Relaxed structures: R-3 MgTiO3(0001) on R-3m Sb2Te3(0001)

3 cells of MgTiO3(0001) on 4 of Sb2Te3(0001), with [1-100] along [1-210]; the film is strained by −2.0% and −2.0% in the plane and +1.5% along its normal. The learned potential PET-MAD placed the film on the substrate, for up to three pairs of terminations. DFT then relaxed up to 6 Å on each side of the interface, with the rest of the substrate held and the rest of the film rigid, and the same atoms of each slab alone.

The interface (24 Mg, 72 O, 24 Sb, 36 Te and 24 Ti atoms), relaxed in r2SCAN+rVV10:
180
Lattice="8.5641 0 0 -4.2821 7.4168 0 0 0 61.44" pbc="T T F"
Te 0.005 0 6.69
Te 4.287 0 6.69
Te -2.136 3.709 6.69
Te 2.146 3.709 6.69
Sb 2.145 1.239 8.381
Sb 6.427 1.239 8.381
Sb 0.004 4.948 8.381
Sb 4.286 4.948 8.381
Te 0.002 2.474 10.354
Te 4.284 2.474 10.354
Te -2.139 6.183 10.354
Te 2.143 6.183 10.354
Sb 0 0 12.321
Sb 4.282 0 12.321
Sb -2.141 3.708 12.321
Sb 2.141 3.708 12.321
Te 2.141 1.236 14.022
Te 6.423 1.236 14.022
Te 0 4.944 14.022
Te 4.282 4.944 14.022
Te 0 2.472 17.051
Te 4.282 2.472 17.051
Te -2.141 6.181 17.051
Te 2.141 6.181 17.051
Sb 0 0 18.752
Sb 4.282 0 18.752
Sb -2.141 3.708 18.752
Sb 2.141 3.708 18.752
Te 2.141 1.236 20.726
Te 6.423 1.236 20.726
Te 0 4.944 20.726
Te 4.282 4.944 20.726
Sb 0 2.472 22.7
Sb 4.282 2.472 22.7
Sb -2.141 6.181 22.7
Sb 2.141 6.181 22.7
Te 0 0 24.401
Te 4.282 0 24.401
Te -2.141 3.708 24.401
Te 2.141 3.708 24.401
Te 2.141 1.236 27.43
Te 6.423 1.236 27.43
Te 0 4.944 27.43
Te 4.282 4.944 27.43
Sb 0 2.472 29.131
Sb 4.282 2.472 29.131
Sb -2.141 6.181 29.131
Sb 2.141 6.181 29.131
Te 8.546 0.013 31.117
Te 2.151 3.721 31.119
Te 6.419 3.713 31.113
Te -0.008 7.402 31.118
Sb 2.148 1.24 33.144
Sb 6.515 1.191 33.083
Sb 4.218 4.881 33.089
Sb -0.009 5.036 33.091
Te 0.001 2.455 34.783
Te 4.249 2.477 34.793
Te -2.137 6.212 34.791
Te 2.136 6.188 34.846
Mg -0.682 1.256 37.538
Mg 3.577 3.711 37.536
Mg -0.709 6.212 37.534
O 6.318 0.303 37.968
O 0.918 0.37 37.969
O 3.541 0.623 37.967
O 2.01 2.769 37.968
O 5.191 2.87 38.009
O -0.76 3.074 38.011
O -2.243 5.235 38.01
O 0.898 5.334 37.966
O 3.534 5.542 37.966
Ti 5.015 1.257 38.85
Ti 0.726 3.732 38.85
Ti -3.555 6.191 38.85
Ti 2.155 1.253 39.32
Ti 2.156 6.201 39.315
Ti -2.124 3.725 39.352
O 3.645 1.957 40.219
O 6.301 2.077 40.237
O 0.804 2.191 40.221
O -0.629 4.432 40.238
O 2.023 4.558 40.213
O 5.079 4.67 40.237
O 3.644 6.904 40.214
O -2.261 7.031 40.221
O 0.801 7.135 40.214
Mg -0.695 1.252 41.187
Mg 3.58 3.725 41.185
Mg -0.698 6.203 41.186
Mg 5.012 1.255 41.723
Mg 0.728 3.727 41.723
Mg -3.553 6.198 41.722
O 3.496 0.291 42.663
O 6.604 0.425 42.663
O 0.653 0.577 42.662
O -0.786 2.763 42.663
O 2.322 2.897 42.663
O 4.935 3.049 42.662
O 3.496 5.235 42.663
O -1.96 5.369 42.663
O 0.653 5.521 42.662
Ti 2.157 1.254 43.497
Ti -2.125 3.727 43.497
Ti 2.157 6.199 43.497
Ti -0.698 1.254 44.092
Ti 3.584 3.727 44.092
Ti -0.698 6.199 44.092
O 0.808 1.933 44.926
O 3.418 2.086 44.927
O 6.526 2.219 44.926
O 5.09 4.405 44.926
O -0.864 4.558 44.927
O 2.244 4.691 44.926
O 0.808 6.877 44.926
O 3.418 7.03 44.927
O -2.038 7.164 44.926
Mg 5.012 1.255 45.85
Mg 0.73 3.727 45.85
Mg -3.553 6.199 45.85
Mg 2.157 1.254 46.412
Mg -2.125 3.727 46.412
Mg 2.157 6.199 46.412
O 0.641 0.291 47.335
O 3.749 0.425 47.335
O 6.362 0.577 47.334
O 4.923 2.763 47.335
O -0.533 2.897 47.335
O 2.08 3.049 47.334
O 0.641 5.235 47.335
O 3.749 5.369 47.335
O -2.202 5.521 47.334
Ti -0.698 1.254 48.169
Ti 3.584 3.727 48.169
Ti -0.698 6.199 48.169
Ti 5.012 1.254 48.764
Ti 0.73 3.727 48.764
Ti -3.552 6.199 48.764
O 6.517 1.933 49.598
O 0.564 2.086 49.599
O 3.672 2.219 49.598
O 2.235 4.405 49.598
O 4.846 4.558 49.599
O -0.611 4.691 49.598
O -2.047 6.877 49.598
O 0.564 7.03 49.599
O 3.672 7.164 49.598
Mg 2.157 1.256 50.547
Mg -2.125 3.728 50.547
Mg 2.157 6.2 50.547
Mg -0.698 1.255 51.067
Mg 3.584 3.727 51.067
Mg -0.698 6.199 51.067
O 6.37 0.318 52.036
O 0.861 0.427 52.036
O 3.522 0.546 52.035
O 2.088 2.791 52.036
O 5.144 2.899 52.036
O -0.76 3.018 52.035
O -2.194 5.263 52.036
O 0.861 5.372 52.036
O 3.522 5.49 52.035
Ti 5.01 1.254 52.92
Ti 0.728 3.726 52.92
Ti -3.554 6.198 52.92
Ti 2.156 1.253 53.413
Ti -2.126 3.725 53.413
Ti 2.156 6.198 53.413
O 3.637 1.898 54.273
O 6.258 2.121 54.274
O 0.856 2.213 54.273
O -0.645 4.37 54.273
O 1.975 4.593 54.274
O 5.138 4.685 54.273
O 3.637 6.842 54.273
O -2.307 7.066 54.274
O 0.856 7.157 54.273
Mg -0.699 1.252 54.702
Mg 3.583 3.725 54.702
Mg -0.698 6.197 54.702

The strained slab of R-3 MgTiO3(0001) alone (24 Mg, 72 O and 24 Ti atoms), relaxed in r2SCAN+rVV10:
120
Lattice="8.5641 0 0 -4.2821 7.4168 0 0 0 30.24" pbc="T T F"
Mg -0.697 1.256 6.608
Mg 3.585 3.728 6.608
Mg -0.697 6.2 6.608
O 6.307 0.294 6.971
O 0.915 0.385 6.971
O 3.532 0.615 6.971
O 2.025 2.767 6.971
O 5.197 2.857 6.971
O -0.75 3.087 6.971
O -2.257 5.239 6.971
O 0.915 5.33 6.971
O 3.532 5.559 6.971
Ti 5.012 1.256 7.834
Ti 0.73 3.728 7.834
Ti -3.552 6.2 7.834
Ti 2.157 1.256 8.321
Ti -2.125 3.728 8.321
Ti 2.157 6.2 8.321
O 3.648 1.966 9.211
O 6.309 2.081 9.21
O 0.796 2.192 9.211
O -0.634 4.438 9.211
O 2.027 4.553 9.21
O 5.078 4.664 9.211
O 3.648 6.911 9.211
O -2.255 7.026 9.21
O 0.796 7.136 9.211
Mg -0.698 1.256 10.182
Mg 3.585 3.728 10.182
Mg -0.697 6.2 10.182
Mg 5.012 1.255 10.711
Mg 0.73 3.728 10.711
Mg -3.552 6.2 10.711
O 3.496 0.292 11.651
O 6.604 0.426 11.652
O 0.653 0.578 11.651
O -0.786 2.764 11.651
O 2.322 2.898 11.652
O 4.936 3.05 11.651
O 3.496 5.236 11.651
O -1.96 5.37 11.652
O 0.653 5.522 11.651
Ti 2.157 1.255 12.486
Ti -2.125 3.728 12.486
Ti 2.157 6.2 12.486
Ti -0.697 1.255 13.081
Ti 3.585 3.727 13.081
Ti -0.697 6.2 13.081
O 0.808 1.934 13.915
O 3.419 2.087 13.916
O 6.527 2.22 13.915
O 5.09 4.406 13.915
O -0.863 4.559 13.916
O 2.245 4.692 13.915
O 0.808 6.878 13.915
O 3.419 7.031 13.916
O -2.037 7.165 13.915
Mg 5.012 1.256 14.839
Mg 0.73 3.728 14.839
Mg -3.552 6.2 14.839
Mg 2.157 1.255 15.401
Mg -2.125 3.727 15.401
Mg 2.157 6.2 15.401
O 0.641 0.292 16.323
O 3.75 0.426 16.324
O 6.363 0.578 16.323
O 4.924 2.764 16.323
O -0.532 2.898 16.324
O 2.081 3.05 16.323
O 0.641 5.236 16.323
O 3.75 5.37 16.324
O -2.201 5.522 16.323
Ti -0.698 1.255 17.158
Ti 3.584 3.728 17.158
Ti -0.698 6.2 17.158
Ti 5.012 1.255 17.753
Ti 0.73 3.727 17.753
Ti -3.552 6.2 17.753
O 6.517 1.934 18.587
O 0.564 2.087 18.588
O 3.672 2.22 18.587
O 2.235 4.406 18.587
O 4.846 4.559 18.588
O -0.61 4.692 18.587
O -2.047 6.878 18.587
O 0.564 7.031 18.588
O 3.672 7.165 18.587
Mg 2.158 1.256 19.536
Mg -2.124 3.729 19.536
Mg 2.158 6.201 19.536
Mg -0.697 1.256 20.056
Mg 3.585 3.728 20.056
Mg -0.697 6.2 20.056
O 6.371 0.319 21.025
O 0.862 0.428 21.025
O 3.522 0.547 21.024
O 2.089 2.791 21.025
O 5.144 2.9 21.025
O -0.76 3.019 21.024
O -2.193 5.264 21.025
O 0.862 5.372 21.025
O 3.522 5.491 21.024
Ti 5.011 1.255 21.909
Ti 0.729 3.727 21.909
Ti -3.553 6.199 21.909
Ti 2.157 1.254 22.402
Ti -2.126 3.726 22.402
Ti 2.157 6.199 22.402
O 3.637 1.898 23.262
O 6.258 2.122 23.263
O 0.857 2.214 23.262
O -0.645 4.371 23.262
O 1.976 4.594 23.263
O 5.139 4.686 23.262
O 3.637 6.843 23.262
O -2.306 7.067 23.263
O 0.857 7.158 23.262
Mg -0.698 1.253 23.69
Mg 3.584 3.725 23.69
Mg -0.698 6.198 23.69
